Relaxed crystal structures

Pr2NiAs2 (P63/mmc), relaxed in r2SCAN:
{"group": "P6_3/mmc", "cell": {"a": 4.195, "c": 15.152}, "sites": [["Pr", "4f", "1/3", "2/3", 0.6177], ["Ni", "2b", 0, 0, 0.25], ["As", "2a", 0, 0, 0], ["As", "2c", "1/3", "2/3", 0.25]]}

KCo2As2 (I4/mmm), relaxed in r2SCAN:
{"group": "I4/mmm", "cell": {"a": 3.739, "c": 13.663}, "sites": [["K", "2a", 0, 0, 0], ["Co", "4d", 0, 0.5, 0.25], ["As", "4e", 0, 0, 0.3462]]}

SrCu2As2 (C2/m), no spin, relaxed in r2SCAN:
{"group": "I2/m", "cell": {"a": 4.299, "b": 4.197, "c": 10.407, "beta": 89.82}, "sites": [["Sr", "2a", 0, 0, 0], ["Cu", "4i", 0.5614, 0, 0.2474], ["As", "4i", 0.0511, 0, 0.3695]]}

CaNi2As2 (I4/mmm), relaxed in PBEsol:
{"group": "I4/mmm", "cell": {"a": 4.031, "c": 9.839}, "sites": [["Ca", "2a", 0, 0, 0], ["Ni", "4d", 0, 0.5, 0.25], ["As", "4e", 0, 0, 0.3689]]}

NaCo2As2 (I4/mmm), relaxed in r2SCAN:
{"group": "I4/mmm", "cell": {"a": 3.716, "c": 12.226}, "sites": [["Na", "2a", 0, 0, 0], ["Co", "4d", 0, 0.5, 0.25], ["As", "4e", 0, 0, 0.3587]]}

Sc2NiAs2 (P63/mmc), relaxed in r2SCAN:
{"group": "P6_3/mmc", "cell": {"a": 3.953, "c": 13.117}, "sites": [["Sc", "4f", "1/3", "2/3", 0.6164], ["Ni", "2b", 0, 0, 0.25], ["As", "2a", 0, 0, 0], ["As", "2c", "1/3", "2/3", 0.25]]}

Sc2NiAs2 (P63mc), no spin, relaxed in r2SCAN:
{"group": "P6_3mc", "cell": {"a": 3.992, "c": 12.677}, "sites": [["Sc", "2b", "1/3", "2/3", 0.6164], ["Sc", "2b", "1/3", "2/3", 0.884], ["Ni", "2a", 0, 0, 0.2154], ["As", "2a", 0, 0, 0.0089], ["As", "2b", "1/3", "2/3", 0.2605]]}

Zr2CoAs2 (P63/mmc), relaxed in PBEsol:
{"group": "P6_3/mmc", "cell": {"a": 3.965, "c": 12.396}, "sites": [["Zr", "4f", "1/3", "2/3", 0.6147], ["Co", "2b", 0, 0, 0.25], ["As", "2a", 0, 0, 0], ["As", "2c", "1/3", "2/3", 0.25]]}

Hf2NiAs2 (P63/mmc), relaxed in r2SCAN:
{"group": "P6_3/mmc", "cell": {"a": 3.886, "c": 12.952}, "sites": [["Hf", "4f", "1/3", "2/3", 0.6125], ["Ni", "2b", 0, 0, 0.25], ["As", "2a", 0, 0, 0], ["As", "2c", "1/3", "2/3", 0.25]]}
